Relaxed structures: AuY on amorphous HfO2

The learned potential PET-MAD made the oxide and the electrode by melting and quenching. DFT then relaxed the atoms toward forces of 0.1 eV/Å.

A periodic stack of oxide and electrode (Au24Hf42O84Y24), relaxed in r2SCAN:
174
Lattice="10.5 0 0 0 10.5 0 0 0 25.8914" pbc="T T T"
O 9.858 0.212 0.017
O 7 0.713 0.13
Hf 3.003 2.064 0.208
Hf 2.833 7.581 0.157
O 8.658 3.375 0.487
O 9.906 5.641 0.726
Hf 6.665 2.757 0.84
O 4.376 6.503 0.938
O 1.228 8.472 0.988
Hf 5.32 10.309 0.957
O 9.238 8.424 1.135
O 6.664 8.677 1.125
Hf 6.322 6.471 1.201
O 4.83 1.84 1.297
O 2.007 6.024 1.306
O 2.015 0.799 1.429
O 3.837 8.986 1.41
Hf 0.099 3.739 1.487
Hf 0.117 10.099 1.799
O 2.172 3.298 1.954
Hf 3.593 4.844 2.029
Hf 0.24 6.936 2.016
O 10.285 1.955 2.313
O 5.73 4.704 2.34
O 7.809 6.398 2.592
O 8.666 10.466 2.663
O 7.084 2.378 2.859
Hf 7.876 8.578 2.894
O 5.672 10.343 2.956
O 0.317 5.126 3.089
Hf 2.095 1.656 3.389
O 9.995 8.29 3.357
O 5.641 7.705 3.54
Hf 3.969 8.915 3.476
O 1.017 10.441 3.589
O 2.148 7.951 3.811
Hf 8.936 1.615 3.898
O 3.869 2.735 3.851
Hf 7.195 4.679 3.904
O 3.45 5.457 3.931
O 8.899 3.704 4.21
O 3.563 0.253 4.285
Hf 5.501 1.427 4.287
O 0.819 2.545 4.645
O 7.798 8.548 4.849
Hf 0.276 4.44 5.023
Hf 0.466 9.098 5.029
O 6.005 3.603 5.119
O 9.564 0.221 5.231
O 7.32 1.326 5.344
O 7.407 6.015 5.378
Hf 2.595 6.667 5.434
Hf 4.019 3.95 5.547
O 0.462 6.776 5.465
O 3.94 8.271 5.508
Hf 5.951 7.595 5.648
O 5.803 9.785 5.798
O 2.11 4.62 5.921
O 4.59 1.67 6.234
O 4.572 5.899 6.23
Hf 7.933 10.015 6.315
O 1.878 9.736 6.365
Hf 9.03 6.808 6.625
Hf 3.909 10.166 6.586
O 9.697 4.803 6.658
O 9.762 8.768 6.683
O 7.303 7.988 7.162
Y 6.362 2.573 7.418
Au 1.746 6.615 8.331
Y 0.799 9.386 8.364
Y 4.432 5.555 8.5
Y 10.294 4.319 8.704
Au 3.974 8.512 8.892
Au 7.685 0.336 8.959
Au 10.195 1.491 9.113
Au 7.354 5.006 9.238
Y 6.94 8.055 9.281
Au 9.66 7.065 9.357
Au 5.25 3.151 10.15
Y 2.359 2.099 10.29
Y 5.066 0.225 10.403
Au 2.121 9.505 11.104
Y 8.204 2.565 11.155
Y 1.749 6.573 11.242
Au 9.142 5.799 11.73
Au 0.58 3.858 11.805
Y 9.603 8.834 11.799
Y 6.233 5.599 11.97
Au 3.543 4.453 12.095
Au 7.263 10.44 12.132
Au 0.165 1.077 12.199
Au 3.313 0.743 13.015
Y 5.421 2.455 13.635
Au 8.045 3.946 13.755
Y 5.444 9.343 14.068
Y 1.451 9.425 14.126
Y 1.628 2.788 14.398
Y 8.809 1.073 14.531
Y 10.149 5.966 14.462
Au 6.638 6.746 14.548
Y 3.799 5.986 14.601
Au 9.026 8.632 14.805
Au 4.044 3.49 16.083
Au 6.396 0.793 16.158
Au 3.222 8.256 16.237
Au 10.122 3.615 16.397
Y 7.04 4.045 16.508
Y 3.385 0.683 16.649
Au 0.517 0.809 16.713
Au 8.296 6.657 16.817
Au 4.893 6.016 17.316
Y 0.339 8.318 17.271
Y 2.004 5.102 17.51
Y 6.027 8.769 17.667
Y 8.596 1.526 18.295
O 7.257 3.18 18.539
O 1.141 6.787 18.728
O 2.857 0.723 18.862
O 7.558 8.347 19.187
Hf 1.361 2.092 19.25
Hf 8.136 6.464 19.518
O 2.019 4.103 19.598
O 5.372 9.819 19.644
O 10.057 1.876 20.051
O 6.62 5.495 20.107
O 4.633 2.486 20.184
Hf 6.372 3.544 20.302
Hf 3.986 0.511 20.503
O 9.689 5.536 20.533
Hf 1.253 6.036 20.562
Hf 6.996 9.324 20.827
O 9.09 9.925 21.048
O 2.322 1.847 21.158
O 3.191 5.989 21.342
Hf 3.273 3.663 21.365
O 7.935 3.235 21.495
Hf 8.799 1.348 21.627
O 8.158 7.659 21.672
O 3.17 9.353 21.683
O 6.825 0.603 21.843
O 0.873 7.542 21.78
O 5.638 8.157 21.969
O 5.216 4.062 22.064
O 1.11 4.542 22.105
Hf 9.391 4.47 22.237
Hf 9.989 8.755 22.392
Hf 3.783 7.504 22.545
O 4.474 0.874 22.614
O 9.967 2.619 22.912
O 0.658 10.243 23.179
O 7.753 5.335 23.296
O 3.2 3.663 23.412
Hf 6.997 7.329 23.371
Hf 2.92 10.435 23.462
O 8.503 0.622 23.723
Hf 6.199 0.743 23.796
O 5.152 6.385 23.752
O 10.103 5.16 24.024
O 9.017 8.285 24.039
Hf 5.075 4.331 24.078
Hf 1.57 4.639 24.128
Hf 10.442 1.297 24.347
O 3.283 8.648 24.272
O 6.513 9.23 24.298
O 2.419 6.352 24.382
O 1.981 1.38 24.479
O 6.144 2.644 24.514
O 4.285 0.488 25.123
Hf 8.506 5.153 25.265
O 7.494 6.916 25.45
Hf 8.228 9.383 25.546
O 0.887 3.244 25.552
O 3.787 3.973 25.845
O 6.483 4.71 25.843

A periodic stack of oxide and electrode (Au24Hf42O84Y24), relaxed in r2SCAN:
174
Lattice="10.5 0 0 0 10.5 0 0 0 25.4544" pbc="T T T"
O 2.944 4.746 0.021
O 4.765 9.659 0.099
O 5.466 4.089 0.215
O 9.555 7.618 0.184
O 0.235 2.094 0.284
O 7.364 9.27 0.254
O 7.642 5.841 0.361
Hf 0.782 4.078 0.47
O 9.796 10.341 0.648
Hf 1.337 0.381 0.678
Hf 4.564 5.878 0.81
Hf 1.081 7.34 0.813
O 3.191 7.427 0.907
Hf 7.667 3.779 0.969
O 5.674 1.631 1.212
Hf 3.88 2.93 1.222
Hf 7.676 7.607 1.243
O 1.956 3.27 1.963
O 9.775 3.61 2.037
O 0.728 5.705 1.969
O 5.716 7.276 2.026
Hf 4.3 8.958 2.004
O 2.764 10.181 2.027
Hf 9.367 1.451 2.122
O 4.239 4.703 2.422
O 0.684 0.707 2.644
O 0.688 8.332 2.554
O 7.64 2.581 2.723
O 7.194 5.04 2.836
O 4.177 2.246 3.098
O 8.395 7.552 3.071
O 5.442 10.063 3.155
O 8.265 0.153 3.292
Hf 6.038 1.481 3.259
Hf 0.838 3.912 3.585
Hf 1.664 9.857 3.825
Hf 10.239 7.102 3.91
O 3.545 8.404 3.901
Hf 6.401 6.46 4.086
O 9.846 2.557 4.305
Hf 8.192 3.934 4.288
Hf 3.89 3.914 4.364
O 9.867 5.192 4.357
O 2.188 5.335 4.4
O 5.936 3.143 4.641
O 2.157 2.822 4.678
O 3.132 0.287 4.864
O 4.686 5.833 4.867
O 6.428 8.333 4.911
Hf 7.983 9.574 4.905
O 1.277 8.058 5.076
O 6.423 0.565 5.238
O 9.309 8.149 5.334
Hf 4.765 9.682 5.269
O 0.658 0.282 5.448
O 7.449 5.514 5.454
Hf 2.964 6.901 5.47
O 8.029 2.926 6.113
Hf 9.747 1.668 6.19
Hf 2.456 1.549 6.371
O 4.018 3.123 6.436
Hf 5.891 2.164 6.51
O 4.263 8.211 6.454
O 8.737 10.428 6.635
O 4.529 0.618 6.932
O 0.779 2.689 6.925
Y 0.142 8.805 6.973
Y 7.777 4.897 7.579
Au 2.244 6.564 8.13
Y 5.023 7.463 8.371
Y 3.885 4.177 8.525
Au 1.412 0.161 8.729
Au 10.163 6.027 8.653
Au 6.597 2.639 9.084
Y 0.281 3.013 9.067
Y 8.367 0.24 9.153
Y 4.554 0.408 9.202
Au 8.008 7.732 9.183
Au 6.03 5.4 10.033
Au 3.112 8.579 10.187
Au 2.762 2.259 10.312
Au 1.327 5.341 10.946
Y 0.247 8.206 10.907
Au 8.673 2.47 11.181
Y 8.886 5.281 11.229
Au 0.426 0.603 11.287
Y 6.563 8.464 11.647
Au 6.51 0.718 11.811
Y 4.894 3.018 12.017
Y 3.702 6.474 12.029
Y 3.049 10.343 12.517
Au 6.455 5.316 12.733
Y 1.313 3.045 12.76
Y 9.07 0.327 13.364
Au 8.79 7.832 13.41
Au 3.569 4.843 14.391
Au 3.68 8.198 14.42
Y 0.821 6.244 14.53
Au 3.65 2.035 14.688
Y 7.306 3.407 14.734
Y 6.206 6.917 14.927
Y 5.744 10.49 14.895
Au 10.131 3.345 15.017
Au 8.805 5.722 16.041
Au 1.393 8.885 15.965
Au 8.394 1.154 16.145
Y 8.951 8.701 16.248
Y 1.116 1.241 16.352
Au 0.939 4.723 17.043
Au 3.82 0.225 17.107
Au 6.325 5.451 17.218
Y 3.84 3.968 17.299
Y 3.93 7.771 17.575
Y 8.636 3.538 18.25
O 9.303 9.241 18.319
O 1.187 0.754 18.48
O 2.166 7.664 18.776
Hf 0.834 9.202 18.884
O 4.259 2.67 19.026
O 3.6 5.509 19.141
Hf 1.602 5.862 19.452
O 7.918 1.837 19.563
Hf 2.571 1.632 19.702
O 6.694 4.179 19.705
O 4.916 7.95 19.695
Hf 8.262 10.32 19.655
O 1.615 3.367 19.768
Hf 5.439 5.959 19.862
O 6.106 0.082 19.976
O 0.087 7.343 20.016
Hf 5.877 2.119 20.101
O 9.573 4.207 20.141
O 2.398 9.832 20.432
O 10.195 10.26 20.508
Hf 4.512 9.616 20.766
O 7.349 6.387 21.008
O 7.896 8.958 20.995
O 4.151 1.258 21.175
Hf 7.977 4.366 21.415
Hf 9.174 7.514 21.391
Hf 0.512 3.519 21.514
O 1.623 5.245 21.516
O 1.565 1.66 21.672
O 4.914 5.804 21.803
O 6.502 2.901 21.855
Hf 0.961 10.109 22.06
O 9.521 5.644 22.329
O 9.225 2.941 22.433
O 5.021 8.756 22.542
Hf 6.152 7.017 22.806
O 10.329 8.55 22.769
O 3.821 3.709 23.064
O 2.81 10.225 23.113
Hf 3.067 1.803 23.254
O 7.15 5.077 23.321
O 2.635 7.192 23.323
Hf 2.442 5.241 23.363
O 8.039 7.642 23.477
O 1.273 3.478 23.572
Hf 5.779 3.547 23.588
O 0.046 0.467 23.656
O 7.975 0.373 23.839
O 5.036 1.533 23.834
Hf 3.55 8.641 24.195
Hf 9.236 2.021 24.266
Hf 9.086 5.96 24.262
Hf 9.208 9.381 24.405
O 5.125 6.892 24.538
O 7.215 2.617 24.661
O 0.703 5.877 24.708
O 9.298 4.072 25.025
Hf 6.329 0.552 25.089
O 1.626 9.076 25.201
O 2.82 1.687 25.314

A periodic stack of oxide and electrode (Au24Hf42O84Y24), relaxed in r2SCAN:
174
Lattice="10.5 0 0 0 10.5 0 0 0 25.6462" pbc="T T T"
Hf 8.118 5.081 0.005
Hf 8.148 9.934 0.053
Hf 5.437 7.223 0.338
O 9.551 8.573 0.437
O 1.661 0.475 0.776
O 4.562 3.603 0.948
O 1.908 5.859 0.934
O 6.493 9.077 0.948
O 6.836 1.277 0.985
O 4.225 0.791 1.085
O 2 3.193 1.113
O 9.869 5.554 1.128
O 3.809 8.555 1.2
O 7.165 6.392 1.308
O 10.112 2.618 1.54
O 1.232 8.164 1.457
O 7.816 3.953 1.799
O 4.433 6.179 1.766
O 8.892 0.018 1.976
Hf 0.722 4.364 2.189
Hf 8.273 2.038 2.302
Hf 5.756 10.407 2.31
Hf 2.779 7.284 2.447
Hf 10.234 9.05 2.492
Hf 2.621 1.179 2.673
Hf 4.38 4.43 2.85
Hf 8.023 5.691 3.056
O 2.358 5.276 3.247
O 9.219 7.401 3.261
O 1.218 10.327 3.251
O 4.041 10.223 3.438
O 6.748 1.236 3.533
O 3.909 2.556 3.529
O 1.315 2.78 3.677
O 9.72 4.571 3.725
O 6.11 5.001 3.664
O 6.519 9.22 3.853
O 9.111 1.733 4.126
O 1.467 7.706 4.088
O 4.12 7.246 4.274
O 9.731 9.55 4.552
Hf 7.865 0.062 4.899
Hf 10.292 3.06 5.017
Hf 4.805 9.107 5.016
O 3.903 4.674 5.064
O 7.652 6.383 5.05
Hf 2.072 6.093 5.219
Hf 2.826 2.761 5.314
Hf 9.292 7.615 5.329
Hf 1.352 10.184 5.298
Hf 5.555 5.873 5.493
O 0.896 1.551 6.018
O 1.444 4.202 5.96
O 3.06 9.446 6.014
O 5.955 0.061 6.104
O 0.216 6.432 6.171
O 8.098 8.896 6.307
O 8.062 1.422 6.433
O 6.192 4.273 6.634
O 5.387 7.761 6.558
Hf 6.144 2.162 6.718
O 4.064 2.184 6.79
Y 3.229 8.014 7.719
Y 9.753 1.472 7.853
Y 0.558 5.014 7.933
Au 0.271 9.153 7.905
Y 6.73 9.281 7.905
Y 6.293 4.829 8.779
Y 3.618 2.295 8.983
Au 3.421 5.277 9.175
Au 6.477 1.952 9.411
Au 4.427 10.008 9.563
Au 0.911 2.592 10.023
Au 1.317 7.197 9.954
Au 8.949 10.401 10.229
Y 1.434 10.102 10.363
Y 8.633 3.244 10.982
Y 4.503 7.467 11.047
Au 7.02 5.848 11.306
Y 9.321 7.738 11.484
Y 1.838 4.942 11.716
Y 6.555 0.125 11.763
Y 5.062 3.537 12.078
Au 3.652 10.399 12.286
Au 2.304 2.248 12.787
Au 6.643 8.077 13.053
Y 10.035 0.502 13.305
Au 7.483 2.299 13.483
Au 10.218 3.441 13.548
Au 4.439 6.102 13.564
Au 0.324 6.233 13.796
Y 2.387 8.342 13.825
Y 7.905 5.429 14.017
Au 9.247 8.37 14.584
Y 4.545 1.001 14.899
Au 5.579 3.829 14.982
Au 7.292 10.361 15.019
Y 2.476 4.45 15.087
Y 5.549 7.963 15.741
Y 8.852 2.211 16.004
Au 10.027 4.766 16.207
Au 0.274 10.389 16.236
Au 2.209 1.84 16.428
Au 2.992 9.306 16.505
Au 7.851 6.545 16.742
Y 0.616 7.375 16.695
Au 3.42 6.436 17.181
Y 8.387 9.348 17.621
Y 5.063 3.981 17.706
Y 1.057 3.905 18.486
O 5.158 1.938 18.714
O 10.291 8.145 18.661
Hf 3.195 1.619 19.1
Hf 6.53 6.674 19.118
O 3.237 3.759 19.247
O 1.12 1.62 19.253
O 6.837 8.872 19.336
Hf 0.936 9.82 19.333
O 3.173 10.089 19.482
O 6.329 4.5 19.597
O 9.376 10.447 19.596
O 8.43 6.203 19.69
O 9.866 3.671 19.755
O 1.407 5.719 19.869
Hf 3.413 5.616 20.048
O 4.698 7.266 20.025
O 7.867 2.244 20.101
Hf 10.319 6.899 20.34
Hf 4.845 9.204 20.318
Hf 5.948 2.228 20.561
Hf 8.148 4.367 20.684
Hf 10.031 1.841 20.75
O 1.319 8.253 20.812
Hf 8.004 9.796 20.991
O 3.843 1.875 21.132
O 6.065 0.28 21.182
O 0.906 0.197 21.279
O 9.14 8.251 21.599
O 4.166 5.118 21.808
O 1.168 2.922 21.883
O 9.797 5.671 21.875
O 6.435 8.475 21.885
O 7.079 5.661 22.036
O 3.801 9.394 22.084
O 8.719 0.748 22.158
O 9.142 3.219 22.165
O 6.495 3.172 22.25
Hf 1.821 9.338 22.463
Hf 2.813 2.044 22.869
Hf 8.014 7.167 22.99
Hf 0.226 4.32 23.098
Hf 5.538 4.854 23.238
Hf 5.682 9.769 23.319
Hf 8.133 2.227 23.63
O 1.802 0.49 23.711
O 4.171 3.269 23.94
O 7.547 8.907 24.034
O 1.397 5.612 24.137
O 4.198 0.711 24.17
O 6.691 0.864 24.157
O 1.652 3.09 24.307
O 1.683 8.475 24.348
O 9.3 6.409 24.382
O 6.72 6.259 24.456
O 9.516 3.611 24.608
O 4.707 8.638 24.563
O 4.337 5.807 24.736
O 6.847 3.559 24.765
O 9.314 1.016 24.916
Hf 2.888 4.542 25.299
Hf 5.301 2.084 25.421
Hf 3.075 9.836 25.398
Hf 0.493 7.043 25.489
Hf 0.552 1.903 25.589
